Relaxed structures from a DFT study of O at the coincidence interface of Cu(111) with two sheets of graphene

They can include metastable forms and reference structures, such as a clean host or a free molecule. Learned potentials proposed many of the starting structures, and made any amorphous part.

A periodic cell (C52Cu84), relaxed in r2SCAN+rVV10 with the first 38 atoms held:
136
Lattice="7.5521 4.3602 0 -7.5521 4.3602 0 0 0 22.0995" pbc="T T T"
C -0.976 0.972 15.995
C 1.734 1.643 15.992
C 3.09 1.979 15.993
C -0.589 2.314 15.988
C 0.766 2.649 15.987
C -2.912 2.985 15.992
C -1.557 3.321 15.987
C 3.477 3.32 15.992
C -5.236 3.655 15.992
C 4.833 3.656 15.995
C -3.881 3.991 15.993
C 1.154 3.991 15.98
C 2.509 4.326 15.987
C -6.204 4.662 15.993
C -1.17 4.662 15.98
C 0.186 4.997 15.978
C 5.22 4.997 15.995
C -3.493 5.333 15.992
C -2.138 5.668 15.987
C 2.897 5.668 15.988
C 4.252 6.003 15.995
C 0.573 6.339 15.98
C 1.929 6.674 15.987
C -1.75 7.01 15.988
C -0.395 7.345 15.987
C -0.008 8.686 15.992
Cu -1.072 1.363 19.25
Cu 5.219 3.543 19.25
Cu 3.962 5.725 19.25
Cu 1.446 1.365 19.251
Cu -4.851 3.544 19.251
Cu -2.331 3.541 19.253
Cu 0.188 3.544 19.256
Cu 2.705 3.545 19.253
Cu -3.59 5.722 19.251
Cu -1.074 5.722 19.256
Cu 1.443 5.726 19.256
Cu 0.183 7.905 19.253
Cu -2.327 2.093 1.233
Cu 0.191 2.094 1.234
Cu 2.708 2.093 1.234
Cu -6.103 4.274 1.234
Cu -3.586 4.273 1.234
Cu -1.069 4.273 1.235
Cu 1.449 4.274 1.235
Cu 3.967 4.273 1.233
Cu 6.484 4.274 1.233
Cu -2.327 6.453 1.234
Cu 0.19 6.454 1.235
Cu 2.707 6.454 1.234
Cu -1.069 1.366 3.287
Cu 1.448 1.367 3.288
Cu -4.846 3.546 3.288
Cu -2.328 3.546 3.287
Cu 0.19 3.546 3.288
Cu 2.707 3.546 3.287
Cu 5.224 3.546 3.287
Cu -3.586 5.726 3.288
Cu -1.069 5.726 3.288
Cu 1.448 5.726 3.288
Cu 3.965 5.726 3.287
Cu 0.189 7.907 3.288
Cu 0.189 0.639 5.341
Cu -3.588 2.819 5.34
Cu -1.07 2.819 5.341
Cu 1.448 2.819 5.341
Cu 3.965 2.818 5.341
Cu -4.846 4.999 5.341
Cu -2.329 4.999 5.342
Cu 0.189 4.999 5.342
Cu 2.706 4.999 5.341
Cu 5.223 4.999 5.34
Cu -1.07 7.179 5.341
Cu 1.447 7.179 5.342
Cu -2.324 2.096 7.386
Cu 0.195 2.096 7.388
Cu 2.712 2.095 7.389
Cu -6.1 4.276 7.389
Cu -3.583 4.275 7.389
Cu -1.065 4.276 7.39
Cu 1.453 4.276 7.389
Cu 3.97 4.275 7.386
Cu 6.488 4.276 7.387
Cu -2.324 6.455 7.389
Cu 0.193 6.456 7.39
Cu 2.71 6.456 7.388
Cu -1.065 1.371 9.418
Cu 1.453 1.37 9.424
Cu -4.844 3.548 9.423
Cu -2.327 3.549 9.421
Cu 0.193 3.55 9.423
Cu 2.713 3.547 9.422
Cu 5.231 3.548 9.419
Cu -3.582 5.727 9.424
Cu -1.065 5.729 9.425
Cu 1.452 5.727 9.424
Cu 3.969 5.727 9.417
Cu 0.194 7.911 9.423
C 0.262 1.297 12.689
C 1.618 1.633 12.683
C -2.061 1.968 12.698
C -0.706 2.303 12.692
C -4.385 2.639 12.691
C -3.029 2.975 12.694
C 2.005 2.975 12.684
C 3.36 3.31 12.689
C -5.353 3.645 12.684
C -0.318 3.645 12.685
C 1.037 3.981 12.683
C 6.071 3.98 12.695
C -2.642 4.316 12.687
C 7.427 4.316 12.69
C -1.287 4.651 12.684
C 3.748 4.652 12.696
C -4.966 4.987 12.683
C 5.104 4.987 12.7
C -3.61 5.323 12.683
C 1.424 5.323 12.684
C 2.78 5.658 12.692
C -0.9 5.993 12.682
C 0.456 6.328 12.683
C -3.224 6.664 12.687
C -1.868 6.999 12.689
C 0.843 7.67 12.684
Cu 0.185 0.638 21.285
Cu -3.592 2.817 21.285
Cu -1.073 2.816 21.286
Cu 1.445 2.817 21.287
Cu 3.962 2.816 21.285
Cu -4.849 4.997 21.285
Cu -2.333 4.996 21.287
Cu 0.185 4.997 21.289
Cu 2.703 4.997 21.286
Cu 5.22 4.997 21.284
Cu -1.074 7.178 21.286
Cu 1.443 7.178 21.287

A slab (C52Cu84O), relaxed in r2SCAN+rVV10 with the first 38 atoms held:
137
Lattice="7.5521 4.3602 0 -7.5521 4.3602 0 0 0 31.86" pbc="T T F"
C -0.976 0.972 9.832
C 1.734 1.643 9.83
C 3.09 1.979 9.83
C -0.589 2.314 9.825
C 0.766 2.649 9.824
C -2.912 2.985 9.829
C -1.557 3.321 9.824
C 3.477 3.32 9.829
C -5.236 3.655 9.83
C 4.833 3.656 9.832
C -3.881 3.991 9.83
C 1.154 3.991 9.818
C 2.509 4.326 9.824
C -6.204 4.662 9.83
C -1.17 4.662 9.818
C 0.186 4.997 9.815
C 5.22 4.997 9.832
C -3.493 5.333 9.83
C -2.138 5.668 9.824
C 2.897 5.668 9.825
C 4.252 6.003 9.832
C 0.573 6.339 9.818
C 1.929 6.674 9.824
C -1.75 7.01 9.825
C -0.395 7.345 9.824
C -0.008 8.686 9.829
Cu -1.072 1.363 13.087
Cu 1.446 1.365 13.088
Cu -4.851 3.544 13.088
Cu -2.331 3.541 13.09
Cu 0.188 3.544 13.093
Cu 2.705 3.545 13.09
Cu 5.219 3.543 13.087
Cu -3.59 5.722 13.088
Cu -1.074 5.722 13.093
Cu 1.443 5.726 13.093
Cu 3.962 5.725 13.087
Cu 0.183 7.905 13.09
C 0.037 0.072 6.465
C 0.424 1.414 6.465
C 1.779 1.749 6.465
C -1.9 2.085 6.465
C -0.544 2.42 6.464
C -4.223 2.756 6.465
C -2.868 3.091 6.465
C 2.167 3.091 6.464
C 3.522 3.426 6.465
C -5.192 3.762 6.465
C -0.157 3.762 6.463
C 1.199 4.097 6.463
C 6.233 4.097 6.465
C -2.481 4.433 6.465
C -1.125 4.768 6.464
C 3.91 4.768 6.465
C -4.804 5.103 6.465
C 5.265 5.104 6.466
C -3.449 5.439 6.465
C 1.586 5.439 6.463
C 2.941 5.774 6.464
C -0.738 6.11 6.464
C 0.618 6.445 6.463
C -3.062 6.78 6.465
C -1.706 7.116 6.465
C 1.005 7.787 6.464
Cu 0.185 0.639 15.125
Cu -3.593 2.816 15.125
Cu -1.073 2.815 15.126
Cu 1.446 2.817 15.126
Cu 3.963 2.816 15.124
Cu -4.85 4.997 15.125
Cu -2.334 4.994 15.126
Cu 0.185 4.997 15.129
Cu 2.703 4.998 15.125
Cu 5.22 4.997 15.125
Cu -1.075 7.176 15.126
Cu 1.441 7.178 15.126
Cu -2.328 2.094 17.175
Cu 0.191 2.093 17.175
Cu 2.708 2.093 17.176
Cu -6.104 4.273 17.175
Cu -3.587 4.272 17.176
Cu -1.07 4.273 17.176
Cu 1.449 4.274 17.176
Cu 3.965 4.272 17.175
Cu 6.484 4.272 17.175
Cu -2.328 6.452 17.178
Cu 0.189 6.453 17.177
Cu 2.706 6.453 17.178
Cu -1.07 1.366 19.23
Cu 1.447 1.365 19.232
Cu -4.844 3.548 19.232
Cu -2.329 3.548 19.235
Cu 0.188 3.545 19.232
Cu 2.705 3.545 19.235
Cu 5.224 3.547 19.23
Cu -3.588 5.728 19.232
Cu -1.067 5.727 19.233
Cu 1.449 5.724 19.233
Cu 3.966 5.725 19.23
Cu 0.191 7.905 19.235
Cu 0.185 0.638 21.289
Cu -3.585 2.815 21.288
Cu -1.072 2.816 21.289
Cu 1.439 2.814 21.292
Cu 3.967 2.822 21.288
Cu -4.846 4.999 21.289
Cu -2.328 5.009 21.291
Cu 0.189 4.999 21.289
Cu 2.71 4.998 21.288
Cu 5.224 4.999 21.292
Cu -1.072 7.183 21.288
Cu 1.456 7.175 21.291
Cu 2.715 2.098 23.323
Cu -6.107 4.277 23.323
Cu -3.584 4.267 23.322
Cu -1.067 4.268 23.323
Cu 1.457 4.277 23.323
Cu 0.186 6.458 23.322
Cu -2.327 2.086 23.356
Cu 0.179 2.086 23.361
Cu 3.974 4.278 23.358
Cu 6.478 4.277 23.356
Cu 2.724 6.445 23.362
Cu -2.326 6.471 23.362
Cu 1.47 1.369 25.362
Cu 2.679 3.53 25.352
Cu -4.853 3.563 25.361
Cu -2.326 3.581 25.351
Cu 0.203 3.563 25.362
Cu -3.593 5.711 25.361
Cu -1.058 5.711 25.361
Cu 1.432 5.728 25.361
Cu 0.221 7.891 25.351
Cu -0.997 1.408 25.459
Cu 5.225 3.471 25.465
Cu 3.901 5.764 25.465
O 5.234 5.005 26.535

A slab (C52Cu84O), relaxed in r2SCAN+rVV10 with the first 38 atoms held:
137
Lattice="7.5521 4.3602 0 -7.5521 4.3602 0 0 0 31.86" pbc="T T F"
C -0.976 0.972 9.832
C 1.734 1.643 9.83
C 3.09 1.979 9.83
C -0.589 2.314 9.825
C 0.766 2.649 9.824
C -2.912 2.985 9.829
C -1.557 3.321 9.824
C 3.477 3.32 9.829
C -5.236 3.655 9.83
C 4.833 3.656 9.832
C -3.881 3.991 9.83
C 1.154 3.991 9.818
C 2.509 4.326 9.824
C -6.204 4.662 9.83
C -1.17 4.662 9.818
C 0.186 4.997 9.815
C 5.22 4.997 9.832
C -3.493 5.333 9.83
C -2.138 5.668 9.824
C 2.897 5.668 9.825
C 4.252 6.003 9.832
C 0.573 6.339 9.818
C 1.929 6.674 9.824
C -1.75 7.01 9.825
C -0.395 7.345 9.824
C -0.008 8.686 9.829
Cu -1.072 1.363 13.087
Cu 1.446 1.365 13.088
Cu -4.851 3.544 13.088
Cu -2.331 3.541 13.09
Cu 0.188 3.544 13.093
Cu 2.705 3.545 13.09
Cu 5.219 3.543 13.087
Cu -3.59 5.722 13.088
Cu -1.074 5.722 13.093
Cu 1.443 5.726 13.093
Cu 3.962 5.725 13.087
Cu 0.183 7.905 13.09
C 0.332 1.288 6.468
C 1.688 1.624 6.468
C -1.992 1.959 6.469
C -0.636 2.295 6.468
C -4.315 2.63 6.468
C -2.96 2.965 6.469
C 2.075 2.965 6.468
C 3.431 3.301 6.469
C -5.283 3.636 6.468
C -0.249 3.636 6.467
C 1.107 3.972 6.467
C 6.142 3.971 6.469
C -2.572 4.307 6.468
C -1.217 4.642 6.467
C 3.818 4.642 6.469
C -4.896 4.978 6.469
C 5.173 4.978 6.469
C -3.541 5.313 6.469
C 1.494 5.313 6.467
C 2.85 5.649 6.468
C -0.83 5.984 6.467
C 0.526 6.319 6.467
C -3.153 6.655 6.468
C -1.798 6.99 6.468
C 0.913 7.661 6.468
C -0.055 8.667 6.469
Cu 0.186 0.637 15.125
Cu -3.592 2.816 15.125
Cu -1.075 2.815 15.126
Cu 1.444 2.817 15.127
Cu 3.961 2.816 15.124
Cu -4.849 4.997 15.125
Cu -2.333 4.995 15.126
Cu 0.184 4.996 15.129
Cu 2.701 4.996 15.126
Cu 5.219 4.996 15.124
Cu -1.074 7.177 15.126
Cu 1.444 7.179 15.127
Cu -2.329 2.092 17.179
Cu 0.189 2.094 17.175
Cu 2.708 2.092 17.175
Cu -6.104 4.273 17.178
Cu -3.587 4.273 17.175
Cu -1.07 4.273 17.177
Cu 1.449 4.272 17.18
Cu 3.966 4.271 17.175
Cu 6.483 4.273 17.175
Cu -2.327 6.453 17.177
Cu 0.189 6.453 17.176
Cu 2.708 6.452 17.175
Cu -1.068 1.366 19.231
Cu 1.448 1.365 19.231
Cu -4.846 3.545 19.231
Cu -2.328 3.548 19.234
Cu 0.19 3.544 19.231
Cu 2.71 3.544 19.234
Cu 5.224 3.545 19.235
Cu -3.587 5.725 19.235
Cu -1.07 5.726 19.236
Cu 1.449 5.726 19.232
Cu 3.965 5.726 19.231
Cu 0.187 7.904 19.235
Cu 0.184 0.637 21.288
Cu -3.588 2.822 21.286
Cu -1.069 2.824 21.287
Cu 1.451 2.816 21.286
Cu 3.968 2.817 21.298
Cu -4.849 4.996 21.287
Cu -2.328 5.001 21.298
Cu 0.192 4.998 21.288
Cu 2.712 4.996 21.287
Cu 5.225 5.001 21.287
Cu -1.071 7.178 21.301
Cu 1.444 7.175 21.289
Cu -2.326 2.105 23.326
Cu 0.192 2.095 23.318
Cu -6.111 4.268 23.325
Cu 1.461 4.267 23.326
Cu 2.711 6.452 23.318
Cu 2.718 2.081 23.352
Cu -3.59 4.287 23.352
Cu -1.063 4.288 23.354
Cu 3.983 4.269 23.354
Cu 6.471 4.271 23.355
Cu 0.183 6.441 23.355
Cu -2.326 6.453 23.366
Cu -1.063 1.385 25.358
Cu 1.433 1.36 25.357
Cu -4.857 3.535 25.357
Cu -2.326 3.519 25.36
Cu 0.206 3.535 25.357
Cu 2.685 3.56 25.36
Cu 1.469 5.72 25.358
Cu 3.966 5.744 25.357
Cu 0.218 7.922 25.361
Cu 5.232 3.615 25.482
Cu -3.646 5.691 25.479
Cu -1.005 5.697 25.483
O -2.33 6.45 26.573

A slab (C52Cu84O), relaxed in r2SCAN+rVV10 with the first 38 atoms held:
137
Lattice="7.5521 4.3602 0 -7.5521 4.3602 0 0 0 31.86" pbc="T T F"
C -0.976 0.972 9.832
C 1.734 1.643 9.83
C 3.09 1.979 9.83
C -0.589 2.314 9.825
C 0.766 2.649 9.824
C -2.912 2.985 9.829
C -1.557 3.321 9.824
C 3.477 3.32 9.829
C -5.236 3.655 9.83
C 4.833 3.656 9.832
C -3.881 3.991 9.83
C 1.154 3.991 9.818
C 2.509 4.326 9.824
C -6.204 4.662 9.83
C -1.17 4.662 9.818
C 0.186 4.997 9.815
C 5.22 4.997 9.832
C -3.493 5.333 9.83
C -2.138 5.668 9.824
C 2.897 5.668 9.825
C 4.252 6.003 9.832
C 0.573 6.339 9.818
C 1.929 6.674 9.824
C -1.75 7.01 9.825
C -0.395 7.345 9.824
C -0.008 8.686 9.829
Cu -1.072 1.363 13.087
Cu 1.446 1.365 13.088
Cu -4.851 3.544 13.088
Cu -2.331 3.541 13.09
Cu 0.188 3.544 13.093
Cu 2.705 3.545 13.09
Cu 5.219 3.543 13.087
Cu -3.59 5.722 13.088
Cu -1.074 5.722 13.093
Cu 1.443 5.726 13.093
Cu 3.962 5.725 13.087
Cu 0.183 7.905 13.09
O 5.617 4.458 4.812
C 6.132 3.923 6.058
C 5.102 4.993 6.058
C 0.297 1.263 6.396
C -2.03 1.972 6.36
C -0.684 2.28 6.406
C 3.385 3.292 6.396
C 3.745 4.626 6.352
C -3.186 6.636 6.406
C -1.84 6.943 6.359
C -0.062 8.65 6.351
C 1.649 1.606 6.489
C -4.356 2.614 6.522
C 2.032 2.949 6.488
C -2.996 2.95 6.511
C -5.315 3.619 6.549
C -0.293 3.616 6.525
C 1.063 3.952 6.528
C -4.934 4.963 6.53
C -3.578 5.3 6.527
C 1.444 5.296 6.547
C 2.805 5.629 6.497
C -0.874 5.965 6.509
C 0.485 6.301 6.519
C 0.877 7.647 6.497
C -2.612 4.295 6.559
C -1.259 4.621 6.558
Cu 0.185 0.637 15.125
Cu -3.592 2.816 15.125
Cu -1.074 2.816 15.126
Cu 1.445 2.816 15.127
Cu 3.962 2.816 15.125
Cu -4.85 4.997 15.125
Cu -2.333 4.996 15.127
Cu 0.185 4.997 15.129
Cu 2.703 4.997 15.126
Cu 5.22 4.997 15.124
Cu -1.074 7.177 15.126
Cu 1.443 7.178 15.127
Cu -2.328 2.092 17.176
Cu 0.19 2.093 17.177
Cu 2.708 2.092 17.177
Cu -6.104 4.273 17.177
Cu -3.587 4.272 17.176
Cu -1.069 4.272 17.177
Cu 1.449 4.273 17.177
Cu 3.966 4.272 17.176
Cu 6.483 4.273 17.176
Cu -2.327 6.453 17.177
Cu 0.19 6.453 17.177
Cu 2.707 6.453 17.177
Cu -1.07 1.365 19.233
Cu 1.448 1.365 19.233
Cu -4.846 3.545 19.233
Cu -2.328 3.545 19.233
Cu 0.189 3.545 19.234
Cu 2.707 3.545 19.233
Cu 5.224 3.545 19.233
Cu -3.587 5.725 19.233
Cu -1.07 5.725 19.234
Cu 1.448 5.726 19.234
Cu 3.965 5.725 19.233
Cu 0.189 7.906 19.233
Cu 0.189 0.638 21.291
Cu -3.587 2.818 21.291
Cu -1.07 2.818 21.291
Cu 1.448 2.818 21.291
Cu 3.965 2.818 21.291
Cu -4.846 4.999 21.291
Cu -2.328 4.999 21.291
Cu 0.189 4.999 21.291
Cu 2.707 4.998 21.291
Cu 5.224 4.999 21.29
Cu -1.07 7.179 21.291
Cu 1.448 7.179 21.291
Cu -2.323 2.095 23.342
Cu 0.194 2.095 23.342
Cu 2.712 2.095 23.342
Cu -6.099 4.275 23.342
Cu -3.582 4.275 23.342
Cu -1.065 4.275 23.342
Cu 1.453 4.275 23.342
Cu 3.97 4.275 23.342
Cu 6.487 4.275 23.342
Cu -2.323 6.455 23.342
Cu 0.194 6.455 23.342
Cu 2.711 6.455 23.342
Cu -1.066 1.367 25.381
Cu 1.452 1.367 25.381
Cu -4.842 3.547 25.381
Cu -2.324 3.547 25.381
Cu 0.193 3.547 25.381
Cu 2.71 3.547 25.381
Cu 5.228 3.547 25.381
Cu -3.583 5.727 25.381
Cu -1.066 5.727 25.381
Cu 1.452 5.727 25.381
Cu 3.969 5.727 25.381
Cu 0.193 7.907 25.381

A slab (C52Cu84), relaxed in r2SCAN+rVV10 with the first 38 atoms held:
136
Lattice="7.5521 4.3602 0 -7.5521 4.3602 0 0 0 31.86" pbc="T T F"
C -0.976 0.972 9.832
C 1.734 1.643 9.83
C 3.09 1.979 9.83
C -0.589 2.314 9.825
C 0.766 2.649 9.824
C -2.912 2.985 9.829
C -1.557 3.321 9.824
C 3.477 3.32 9.829
C -5.236 3.655 9.83
C 4.833 3.656 9.832
C -3.881 3.991 9.83
C 1.154 3.991 9.818
C 2.509 4.326 9.824
C -6.204 4.662 9.83
C -1.17 4.662 9.818
C 0.186 4.997 9.815
C 5.22 4.997 9.832
C -3.493 5.333 9.83
C -2.138 5.668 9.824
C 2.897 5.668 9.825
C 4.252 6.003 9.832
C 0.573 6.339 9.818
C 1.929 6.674 9.824
C -1.75 7.01 9.825
C -0.395 7.345 9.824
C -0.008 8.686 9.829
Cu -1.072 1.363 13.087
Cu 1.446 1.365 13.088
Cu -4.851 3.544 13.088
Cu -2.331 3.541 13.09
Cu 0.188 3.544 13.093
Cu 2.705 3.545 13.09
Cu 5.219 3.543 13.087
Cu -3.59 5.722 13.088
Cu -1.074 5.722 13.093
Cu 1.443 5.726 13.093
Cu 3.962 5.725 13.087
Cu 0.183 7.905 13.09
C 0.339 1.278 6.468
C 1.694 1.614 6.468
C -1.985 1.949 6.467
C -0.63 2.285 6.467
C -4.309 2.62 6.468
C -2.953 2.956 6.468
C 2.082 2.955 6.467
C 3.437 3.291 6.467
C -5.277 3.626 6.469
C -0.242 3.626 6.466
C 1.113 3.962 6.466
C 6.148 3.962 6.468
C -2.566 4.297 6.467
C -1.21 4.633 6.466
C 3.824 4.633 6.468
C -4.89 4.968 6.468
C 5.18 4.968 6.468
C -3.534 5.303 6.467
C 1.501 5.303 6.467
C 2.856 5.639 6.468
C -0.823 5.974 6.466
C 0.532 6.31 6.467
C -3.147 6.645 6.467
C -1.791 6.98 6.467
C 0.92 7.651 6.468
C -0.049 8.657 6.468
Cu 0.185 0.637 15.126
Cu -3.592 2.817 15.126
Cu -1.074 2.816 15.127
Cu 1.445 2.817 15.127
Cu 3.962 2.816 15.126
Cu -4.85 4.997 15.126
Cu -2.333 4.996 15.127
Cu 0.185 4.997 15.129
Cu 2.703 4.997 15.127
Cu 5.22 4.997 15.124
Cu -1.074 7.177 15.127
Cu 1.443 7.178 15.127
Cu -2.328 2.093 17.176
Cu 0.19 2.093 17.177
Cu 2.708 2.093 17.177
Cu -6.103 4.274 17.177
Cu -3.586 4.273 17.177
Cu -1.069 4.273 17.178
Cu 1.449 4.273 17.178
Cu 3.966 4.273 17.176
Cu 6.484 4.274 17.176
Cu -2.327 6.453 17.177
Cu 0.19 6.453 17.178
Cu 2.707 6.453 17.177
Cu -1.069 1.366 19.233
Cu 1.448 1.366 19.234
Cu -4.846 3.546 19.234
Cu -2.328 3.546 19.234
Cu 0.19 3.546 19.234
Cu 2.707 3.546 19.234
Cu 5.224 3.546 19.233
Cu -3.587 5.726 19.234
Cu -1.069 5.726 19.234
Cu 1.448 5.726 19.234
Cu 3.965 5.726 19.233
Cu 0.189 7.906 19.234
Cu 0.189 0.639 21.291
Cu -3.587 2.819 21.291
Cu -1.069 2.819 21.291
Cu 1.448 2.819 21.291
Cu 3.966 2.819 21.291
Cu -4.845 4.999 21.291
Cu -2.328 4.999 21.291
Cu 0.189 4.999 21.291
Cu 2.707 4.999 21.291
Cu 5.224 4.999 21.291
Cu -1.069 7.179 21.291
Cu 1.448 7.179 21.291
Cu -2.323 2.095 23.342
Cu 0.195 2.095 23.342
Cu 2.712 2.095 23.343
Cu -6.099 4.275 23.343
Cu -3.582 4.276 23.343
Cu -1.064 4.276 23.343
Cu 1.453 4.275 23.343
Cu 3.97 4.275 23.342
Cu 6.488 4.276 23.342
Cu -2.323 6.456 23.342
Cu 0.194 6.456 23.343
Cu 2.712 6.456 23.342
Cu -1.065 1.368 25.381
Cu 1.452 1.368 25.381
Cu -4.841 3.548 25.381
Cu -2.324 3.548 25.381
Cu 0.193 3.548 25.381
Cu 2.711 3.548 25.381
Cu 5.228 3.548 25.381
Cu -3.583 5.728 25.381
Cu -1.065 5.728 25.381
Cu 1.452 5.728 25.381
Cu 3.97 5.728 25.381
Cu 0.193 7.908 25.381
